Relaxed structures from a DFT study of the Si vacancy at the Si core of the Lomer edge dislocation in SiC (F-43m)

They can include metastable forms and reference structures, such as a clean host or a free molecule. Learned potentials proposed many of the starting structures, and made any amorphous part.

The defect in the dipole's cell (C280Si279, charge -1, net moment 1 μB), relaxed in r2SCAN:
559
Lattice="15.3561 -15.482 -1.5404 15.3562 15.482 1.5401 0 0 12.3218" pbc="T T T"
Si 15.325 -13.822 -0.002
C 13.922 -12.655 -0.002
C 16.98 -12.731 -0.006
Si 15.745 -9.397 -0.005
Si 18.832 -9.449 -0.011
Si 12.731 -9.317 -0.002
Si 9.725 -9.211 0.002
C 20.43 -8.35 -0.007
C 14.27 -8.263 -0.004
C 17.312 -8.308 -0.008
C 8.184 -8.201 0.005
C 11.261 -8.205 -0.001
Si 6.649 -5.179 0.024
Si 9.685 -5.133 -0.007
Si 12.695 -5.05 -0.013
Si 15.708 -4.981 -0.004
Si 18.806 -4.945 -0.004
Si 21.96 -4.877 -0.003
Si 25.124 -4.875 -0.003
C 8.144 -4.15 0.011
C 5.2 -4.065 0.034
C 11.148 -4.03 -0.021
C 14.132 -3.896 -0.005
C 17.194 -3.856 -0.003
C 20.328 -3.788 -0.002
C 26.759 -3.786 -0.002
C 23.543 -3.689 -0.002
Si 9.286 -1.033 -0.008
Si 4.235 -0.679 -0.002
Si 12.153 -0.666 -0.005
Si 1.162 -0.58 0.001
Si 15.221 -0.579 0
Si 18.337 -0.516 0
Si 28.753 -0.514 0
Si 21.542 -0.368 0.001
Si 25.545 -0.366 0
Si 7.044 -1.031 0.151
C 15.074 -14.906 1.539
Si 14.075 -11.564 1.539
Si 17.127 -11.633 1.535
C 18.761 -10.56 1.534
C 15.664 -10.49 1.536
C 12.675 -10.374 1.539
Si 8.185 -7.19 1.548
Si 11.257 -7.177 1.536
Si 14.272 -7.188 1.534
Si 17.317 -7.192 1.535
Si 20.429 -7.199 1.535
Si 23.542 -7.2 1.535
C 9.717 -6.165 1.536
C 12.759 -6.106 1.53
C 15.776 -6.079 1.535
C 18.858 -6.072 1.536
C 21.984 -6.031 1.536
Si 11.098 -3.008 1.532
Si 14.019 -2.814 1.538
Si 17.079 -2.755 1.538
Si 20.245 -2.664 1.539
Si 26.839 -2.663 1.539
Si 23.541 -2.535 1.539
C 9.578 -2.041 1.53
C 3.942 -1.757 1.542
C 12.423 -1.752 1.536
C 15.447 -1.668 1.538
C 18.547 -1.612 1.539
C 28.539 -1.61 1.539
C 21.765 -1.481 1.54
C 25.321 -1.48 1.54
Si 6.265 1.439 1.538
Si 10.118 1.436 1.534
Si 3.064 1.591 1.534
Si 13.313 1.599 1.537
Si 16.405 1.66 1.539
Si 19.431 1.754 1.541
Si 27.655 1.756 1.54
Si 22.253 2.08 1.542
Si 24.833 2.081 1.542
C 8.188 2.417 1.536
C 4.794 2.65 1.532
C 11.582 2.656 1.534
C 14.753 2.757 1.538
C 17.807 2.825 1.541
C 20.697 3.041 1.543
C 26.388 3.043 1.541
C 23.543 3.317 1.543
Si 6.622 5.948 1.533
Si 9.752 5.952 1.535
Si 12.902 6.042 1.536
Si 15.983 6.085 1.539
Si 18.992 6.157 1.544
Si 22 6.269 1.544
C 8.186 7.117 1.535
C 11.3 7.136 1.536
C 14.419 7.181 1.538
C 17.457 7.217 1.542
C 20.459 7.269 1.546
Si 19.016 10.414 1.547
Si 12.923 10.54 1.538
Si 16.019 10.5 1.538
C 14.537 11.628 1.539
C 17.595 11.582 1.541
C 6.639 -6.193 1.56
Si 8.173 -3.179 1.565
Si 5.248 -3.028 1.571
C 6.758 -2.062 1.629
Si 15.32 -13.819 3.079
C 13.919 -12.653 3.08
C 16.973 -12.724 3.078
Si 15.744 -9.396 3.078
Si 18.829 -9.444 3.077
Si 12.732 -9.316 3.08
Si 9.728 -9.211 3.084
C 14.269 -8.26 3.077
C 17.31 -8.304 3.078
C 20.428 -8.348 3.076
C 8.187 -8.202 3.089
C 11.263 -8.202 3.081
Si 6.647 -5.169 3.096
Si 9.716 -5.159 3.086
Si 12.721 -5.065 3.077
Si 15.72 -4.986 3.077
Si 18.812 -4.947 3.078
Si 21.96 -4.877 3.078
Si 25.122 -4.875 3.078
C 8.18 -4.18 3.101
C 5.176 -4.068 3.107
C 11.184 -4.053 3.076
C 14.152 -3.903 3.077
C 17.204 -3.858 3.078
C 20.332 -3.789 3.079
C 26.753 -3.787 3.079
C 23.542 -3.69 3.079
Si 7.04 -1.027 3.125
Si 9.325 -1.033 3.075
Si 4.186 -0.675 3.081
Si 12.184 -0.672 3.078
Si 1.135 -0.581 3.08
Si 15.237 -0.581 3.078
Si 18.345 -0.517 3.08
Si 28.741 -0.515 3.08
Si 21.544 -0.368 3.081
Si 25.54 -0.366 3.08
C 5.901 0.387 3.079
C 10.468 0.382 3.075
C 2.806 0.516 3.078
C 13.566 0.518 3.077
C 16.655 0.575 3.08
C 19.754 0.669 3.081
C 27.332 0.671 3.08
C 22.723 1.064 3.082
C 24.362 1.064 3.082
Si 8.187 3.59 3.074
Si 4.911 3.765 3.072
Si 11.462 3.765 3.075
Si 14.602 3.852 3.078
Si 17.652 3.914 3.082
Si 20.605 4.094 3.084
Si 26.478 4.097 3.081
Si 23.542 4.283 3.083
C 6.595 4.791 3.074
C 9.777 4.793 3.075
C 12.968 4.925 3.076
C 16.064 4.993 3.081
C 19.051 5.103 3.084
C 22.011 5.264 3.085
C 25.073 5.265 3.083
Si 11.299 8.286 3.077
Si 14.411 8.293 3.078
Si 17.449 8.286 3.084
Si 20.458 8.286 3.09
C 12.871 9.413 3.078
C 15.952 9.404 3.079
C 18.96 9.362 3.088
C 9.744 9.453 3.077
Si 14.649 12.728 3.081
Si 17.706 12.665 3.082
C 16.28 13.814 3.08
C 15.078 -14.905 4.62
Si 14.077 -11.564 4.621
Si 17.131 -11.635 4.621
C 18.767 -10.565 4.621
C 15.668 -10.491 4.621
C 12.677 -10.374 4.622
Si 8.185 -7.187 4.629
Si 11.263 -7.182 4.626
Si 14.277 -7.191 4.621
Si 17.319 -7.191 4.619
Si 20.43 -7.198 4.617
Si 23.542 -7.2 4.617
C 6.639 -6.182 4.636
C 9.725 -6.171 4.631
C 12.766 -6.112 4.622
C 15.779 -6.08 4.62
C 18.86 -6.072 4.619
C 21.985 -6.031 4.618
Si 8.179 -3.164 4.631
Si 5.255 -3.013 4.638
Si 11.115 -3.012 4.619
Si 14.027 -2.817 4.618
Si 17.084 -2.756 4.619
Si 20.247 -2.665 4.619
Si 26.837 -2.664 4.62
Si 23.541 -2.534 4.62
C 6.764 -2.04 4.646
C 9.599 -2.043 4.615
C 3.935 -1.755 4.622
C 12.435 -1.753 4.617
C 15.454 -1.668 4.619
C 18.551 -1.612 4.62
C 28.536 -1.61 4.62
C 21.766 -1.481 4.621
C 25.32 -1.48 4.62
Si 6.239 1.449 4.612
Si 10.137 1.44 4.614
Si 3.056 1.6 4.617
Si 13.318 1.6 4.617
Si 16.408 1.66 4.62
Si 19.431 1.754 4.621
Si 27.653 1.757 4.621
Si 22.253 2.081 4.623
Si 24.832 2.082 4.622
C 8.185 2.423 4.612
C 4.782 2.662 4.614
C 11.59 2.662 4.615
C 14.756 2.759 4.619
C 17.809 2.826 4.621
C 20.698 3.042 4.623
C 26.387 3.044 4.622
C 23.543 3.317 4.623
Si 6.62 5.952 4.615
Si 9.753 5.954 4.615
Si 12.901 6.042 4.618
Si 15.983 6.085 4.623
Si 18.991 6.157 4.626
Si 22.001 6.269 4.627
C 8.186 7.119 4.616
C 11.3 7.137 4.617
C 14.419 7.181 4.62
C 17.457 7.219 4.627
C 20.458 7.267 4.631
Si 18.999 10.406 4.633
Si 12.916 10.538 4.62
Si 16.007 10.496 4.622
C 14.524 11.625 4.62
C 17.574 11.577 4.623
C 5.912 0.393 6.147
Si 15.334 -13.822 6.161
C 13.928 -12.656 6.162
C 16.992 -12.735 6.163
Si 15.747 -9.396 6.161
Si 18.832 -9.445 6.16
Si 12.734 -9.318 6.163
Si 9.728 -9.213 6.165
C 14.272 -8.262 6.162
C 17.313 -8.305 6.16
C 20.431 -8.349 6.158
C 8.187 -8.205 6.166
C 11.264 -8.205 6.167
Si 6.65 -5.162 6.174
Si 9.708 -5.149 6.173
Si 12.716 -5.061 6.164
Si 15.718 -4.984 6.16
Si 18.811 -4.945 6.159
Si 21.961 -4.877 6.159
Si 25.123 -4.875 6.159
C 8.169 -4.158 6.175
C 5.206 -4.03 6.194
C 11.177 -4.045 6.167
C 14.148 -3.901 6.161
C 17.202 -3.857 6.16
C 20.331 -3.789 6.16
C 26.755 -3.787 6.16
C 23.543 -3.689 6.16
Si 7.051 -1.015 6.156
Si 9.327 -1.03 6.152
Si 4.196 -0.67 6.158
Si 12.18 -0.668 6.156
Si 1.141 -0.579 6.16
Si 15.234 -0.579 6.159
Si 18.343 -0.516 6.16
Si 28.744 -0.514 6.16
Si 21.544 -0.367 6.161
Si 25.542 -0.366 6.161
C 10.467 0.387 6.153
C 2.812 0.517 6.159
C 13.564 0.519 6.158
C 16.653 0.575 6.16
C 19.753 0.67 6.162
C 27.334 0.672 6.161
C 22.724 1.064 6.163
C 24.363 1.065 6.162
Si 8.189 3.595 6.15
Si 4.92 3.757 6.159
Si 11.46 3.765 6.157
Si 14.6 3.85 6.161
Si 17.65 3.912 6.163
Si 20.605 4.093 6.164
Si 26.48 4.096 6.162
Si 23.543 4.282 6.164
C 6.598 4.792 6.154
C 9.777 4.795 6.154
C 12.966 4.925 6.159
C 16.062 4.991 6.162
C 19.049 5.1 6.165
C 22.011 5.261 6.165
C 25.075 5.263 6.164
Si 11.298 8.286 6.159
Si 14.41 8.293 6.161
Si 17.45 8.289 6.17
Si 20.459 8.29 6.171
C 12.869 9.412 6.16
C 15.95 9.403 6.163
C 18.962 9.368 6.179
C 9.744 9.453 6.159
Si 14.645 12.727 6.161
Si 17.7 12.664 6.162
C 16.275 13.814 6.161
C 15.111 -14.91 7.702
Si 14.081 -11.566 7.701
Si 17.138 -11.637 7.7
C 18.775 -10.571 7.698
C 15.672 -10.494 7.7
C 12.679 -10.377 7.703
Si 8.184 -7.191 7.705
Si 11.256 -7.178 7.708
Si 14.273 -7.189 7.703
Si 17.317 -7.19 7.7
Si 20.43 -7.198 7.698
Si 23.543 -7.2 7.698
C 6.64 -6.192 7.703
C 9.715 -6.167 7.713
C 12.76 -6.109 7.705
C 15.775 -6.078 7.701
C 18.859 -6.071 7.699
C 21.985 -6.03 7.699
Si 8.164 -3.15 7.714
Si 5.298 -2.966 7.737
Si 11.081 -2.993 7.706
Si 14.011 -2.811 7.7
Si 17.075 -2.754 7.7
Si 20.244 -2.664 7.7
Si 26.842 -2.663 7.7
Si 23.541 -2.534 7.7
C 9.563 -2.02 7.708
C 3.952 -1.75 7.699
C 12.412 -1.747 7.698
C 15.44 -1.666 7.7
C 18.544 -1.611 7.701
C 28.545 -1.609 7.701
C 21.764 -1.481 7.701
C 25.324 -1.48 7.701
Si 6.308 1.423 7.687
Si 10.094 1.446 7.69
Si 3.084 1.59 7.702
Si 13.302 1.6 7.698
Si 16.4 1.66 7.701
Si 19.429 1.754 7.702
Si 27.659 1.756 7.701
Si 22.253 2.08 7.703
Si 24.834 2.081 7.703
C 8.195 2.424 7.682
C 4.815 2.633 7.703
C 11.573 2.655 7.698
C 14.747 2.755 7.701
C 17.805 2.824 7.703
C 20.697 3.04 7.704
C 26.391 3.042 7.703
C 23.544 3.316 7.704
Si 6.624 5.95 7.696
Si 9.752 5.953 7.697
Si 12.902 6.042 7.7
Si 15.982 6.084 7.703
Si 18.991 6.155 7.705
Si 22.001 6.267 7.706
C 8.187 7.119 7.697
C 11.3 7.137 7.699
C 14.419 7.181 7.702
C 17.455 7.216 7.707
C 20.458 7.264 7.707
Si 19.017 10.425 7.721
Si 12.919 10.538 7.701
Si 16.012 10.497 7.703
C 14.528 11.626 7.702
C 17.581 11.581 7.705
C 6.811 -1.914 7.792
C 7.188 -0.852 8.83
Si 15.338 -13.823 9.24
C 13.931 -12.658 9.24
C 16.999 -12.738 9.237
Si 15.747 -9.397 9.239
Si 18.834 -9.448 9.235
Si 12.732 -9.318 9.242
Si 9.726 -9.212 9.244
C 20.431 -8.35 9.237
C 14.271 -8.263 9.241
C 17.313 -8.306 9.238
C 8.184 -8.203 9.246
C 11.262 -8.206 9.245
Si 6.65 -5.171 9.236
Si 12.698 -5.054 9.244
Si 15.707 -4.98 9.24
Si 18.806 -4.944 9.24
Si 21.96 -4.876 9.239
Si 25.125 -4.875 9.24
C 5.202 -4.05 9.241
C 11.154 -4.039 9.242
C 14.132 -3.896 9.24
C 17.194 -3.855 9.24
C 20.328 -3.788 9.24
C 26.76 -3.786 9.24
C 23.543 -3.689 9.24
Si 9.083 -0.999 9.181
Si 4.308 -0.692 9.231
Si 12.106 -0.667 9.235
Si 1.186 -0.582 9.239
Si 15.206 -0.579 9.238
Si 18.333 -0.516 9.241
Si 28.762 -0.515 9.241
Si 21.541 -0.368 9.242
Si 25.548 -0.367 9.241
C 6.134 0.199 9.186
C 10.333 0.374 9.231
C 2.891 0.497 9.242
C 13.513 0.516 9.238
C 16.633 0.574 9.241
C 19.746 0.669 9.242
C 27.348 0.67 9.242
C 22.724 1.062 9.243
C 24.366 1.063 9.243
Si 8.192 3.587 9.232
Si 4.931 3.746 9.234
Si 11.459 3.763 9.237
Si 14.598 3.849 9.24
Si 17.65 3.913 9.243
Si 20.605 4.092 9.245
Si 26.481 4.095 9.243
Si 23.543 4.282 9.244
C 6.604 4.786 9.235
C 9.777 4.792 9.237
C 12.965 4.924 9.239
C 16.061 4.991 9.243
C 19.05 5.1 9.245
C 22.011 5.261 9.246
C 25.075 5.262 9.245
Si 11.3 8.286 9.24
Si 14.413 8.294 9.242
Si 17.452 8.288 9.246
Si 20.46 8.286 9.246
C 12.872 9.414 9.241
C 15.955 9.405 9.244
C 9.745 9.453 9.239
Si 14.656 12.729 9.241
Si 17.719 12.668 9.242
C 16.292 13.815 9.241
Si 9.684 -5.132 9.252
C 8.146 -4.143 9.251
C 18.964 9.365 9.25
C 9.398 -2.004 10.734
Si 6.334 1.365 10.741
C 4.839 2.597 10.748
C 15.091 -14.91 10.779
Si 14.079 -11.566 10.78
Si 17.136 -11.639 10.774
C 18.777 -10.579 10.767
C 15.671 -10.494 10.777
C 12.678 -10.377 10.781
Si 8.179 -7.186 10.786
Si 11.252 -7.177 10.782
Si 14.27 -7.189 10.779
Si 17.316 -7.19 10.777
Si 20.429 -7.199 10.777
Si 23.542 -7.2 10.778
C 6.637 -6.179 10.788
C 9.712 -6.165 10.783
C 12.756 -6.109 10.778
C 15.772 -6.078 10.779
C 18.857 -6.071 10.778
C 21.984 -6.031 10.778
Si 5.475 -3.054 10.809
Si 7.916 -3.104 10.802
Si 10.987 -2.977 10.758
Si 13.974 -2.81 10.778
Si 17.063 -2.753 10.78
Si 20.24 -2.664 10.78
Si 26.85 -2.664 10.78
Si 23.542 -2.536 10.78
C 4.131 -1.766 10.781
C 12.344 -1.745 10.775
C 15.412 -1.665 10.779
C 18.534 -1.611 10.781
C 28.567 -1.609 10.781
C 21.762 -1.481 10.781
C 25.331 -1.479 10.781
Si 10.101 1.443 10.772
Si 3.094 1.583 10.774
Si 13.296 1.6 10.778
Si 16.399 1.66 10.781
Si 19.428 1.754 10.783
Si 27.661 1.756 10.782
Si 22.253 2.079 10.784
Si 24.835 2.081 10.783
C 8.205 2.407 10.778
C 11.575 2.653 10.774
C 14.745 2.753 10.779
C 17.804 2.824 10.782
C 20.697 3.04 10.784
C 26.392 3.041 10.783
C 23.544 3.316 10.784
Si 6.624 5.948 10.776
Si 9.753 5.952 10.778
Si 12.901 6.042 10.779
Si 15.983 6.085 10.782
Si 18.992 6.157 10.785
Si 22 6.267 10.786
C 8.188 7.118 10.778
C 11.301 7.136 10.779
C 14.419 7.181 10.781
C 17.457 7.217 10.785
C 20.459 7.267 10.787
Si 19.02 10.421 10.787
Si 12.924 10.54 10.781
Si 16.022 10.501 10.784
C 14.538 11.628 10.782
C 17.596 11.584 10.783
C 5.917 0.374 12.313
C 10.437 0.38 12.311
C 2.834 0.5 12.315
C 13.547 0.516 12.319
C 16.645 0.574 12.32
C 19.75 0.669 12.322
C 27.34 0.67 12.321
C 22.724 1.063 12.324
C 24.364 1.064 12.323
Si 8.19 3.585 12.317
Si 4.934 3.735 12.3
Si 11.459 3.762 12.315
Si 14.6 3.849 12.319
Si 17.65 3.913 12.322
Si 20.605 4.093 12.325
Si 26.48 4.095 12.323
Si 23.542 4.282 12.324
C 6.602 4.784 12.313
C 9.777 4.79 12.317
C 12.965 4.923 12.318
C 16.062 4.991 12.321
C 19.05 5.101 12.325
C 22.011 5.262 12.326
C 25.073 5.263 12.324
Si 11.3 8.286 12.319
Si 14.414 8.294 12.321
Si 17.453 8.289 12.324
Si 20.462 8.29 12.327
C 12.873 9.414 12.32
C 15.955 9.405 12.322
C 18.965 9.369 12.326
C 9.746 9.453 12.319
Si 14.682 12.727 12.321
Si 17.793 12.658 12.321
C 16.354 13.816 12.322
